Relaxed structures: β-AlIn0.25Ga0.75O3/β-Al0.5Ga1.5O3 on β-Al0.75Ga1.25O3(−201)

Each layer is strained to the substrate's lattice, and an alloy is one ordered cell. In a superlattice, the layers' middles were held while the interfaces relaxed.

A superlattice of the two layers (Al18Ga27In3O72), relaxed in r2SCAN:
120
Lattice="14.5304 0 0 0 2.991 0 5.9068 0 28.1017" pbc="T T T"
Al 4.964 0 0.004
O 3.275 0 0.957
O 12.844 0 1.025
O 5.619 1.496 0.959
O 10.451 1.496 0.974
O 8.132 0 1.175
O 0.898 1.496 1.214
Ga 14.519 0 1.782
Ga 7.264 1.496 1.782
Ga 3.4 0 2.817
Ga 10.663 1.496 2.843
O 9.783 0 3.448
O 2.546 1.496 3.442
O 5.06 0 3.601
O 14.604 0 3.661
O 7.46 1.496 3.65
O 12.291 1.496 3.695
Ga 5.717 1.496 4.628
Al 8.381 0 4.664
Al 12.938 0 4.651
Ga 1.064 1.496 4.69
O 9.017 1.496 5.634
O 1.718 0 5.721
O 6.714 0 5.652
O 13.857 1.496 5.677
O 11.533 0 5.868
O 4.251 1.496 5.898
Ga 3.374 0 6.491
Ga 10.654 1.496 6.461
Ga 6.812 0 7.509
Ga 14.062 1.496 7.54
O 13.184 0 8.132
O 5.935 1.496 8.103
O 3.472 0 8.349
O 8.468 0 8.28
O 10.86 1.496 8.324
O 15.7 1.496 8.366
Al 11.757 0 9.312
Al 16.335 0 9.336
Ga 4.466 1.496 9.331
Ga 9.122 1.496 9.311
O 10.091 0 10.321
O 2.738 1.496 10.299
O 12.381 1.496 10.278
O 5.099 0 10.418
O 14.939 0 10.549
O 7.626 1.496 10.547
Ga 14.015 1.496 11.066
Ga 6.775 0 11.184
Ga 3.144 1.496 12.113
Ga 10.129 0 12.179
O 16.823 0 12.709
O 9.263 1.496 12.776
O 14.047 1.496 12.914
O 6.991 0 13.035
O 11.73 0 13.024
O 4.725 1.496 13.026
Al 5.335 0 14.002
In 15.165 0 13.972
Al 7.92 1.496 14.027
Ga 12.343 1.496 14.063
O 8.557 0 15.025
O 6.265 1.496 14.964
O 13.282 0 15.087
O 3.915 0 15.22
O 15.845 1.496 15.238
O 10.87 1.496 15.322
Ga 17.552 1.496 15.812
Al 10.119 0 15.876
Ga 6.544 1.496 16.798
Ga 13.552 0 16.928
O 5.673 0 17.376
O 12.674 1.496 17.491
O 10.368 0 17.666
O 8.126 1.496 17.691
O 17.44 1.496 17.659
O 15.13 0 17.824
In 4.045 0 18.698
Al 8.746 0 18.671
Al 11.309 1.496 18.679
Al 15.752 1.496 18.767
O 9.667 1.496 19.622
O 11.96 0 19.699
O 16.657 0 19.759
O 7.322 0 19.885
O 4.738 1.496 19.947
O 14.324 1.496 19.989
Al 13.547 0 20.531
Ga 6.454 1.496 20.506
Ga 9.956 1.496 21.463
Ga 16.953 0 21.602
O 9.077 0 22.046
O 16.092 1.496 22.192
O 13.777 0 22.344
O 6.328 1.496 22.354
O 11.522 1.496 22.39
O 18.534 0 22.514
In 7.48 0 23.415
Al 12.158 0 23.352
Al 14.726 1.496 23.404
Al 19.159 1.496 23.453
O 15.387 0 24.374
O 13.068 1.496 24.371
O 5.561 0 24.46
O 10.733 0 24.571
O 8.189 1.496 24.669
O 17.752 1.496 24.701
Al 16.951 0 25.211
Ga 9.91 1.496 25.256
Ga 5.915 0 26.3
Ga 13.169 1.496 26.256
O 12.264 0 26.848
O 19.576 1.496 26.89
O 17.073 0 27.026
O 9.934 1.496 27.121
O 14.787 1.496 27.103
O 7.548 0 27.151
Al 15.444 0 28.061
Al 8.218 1.496 28.07
Ga 18.081 1.496 28.076
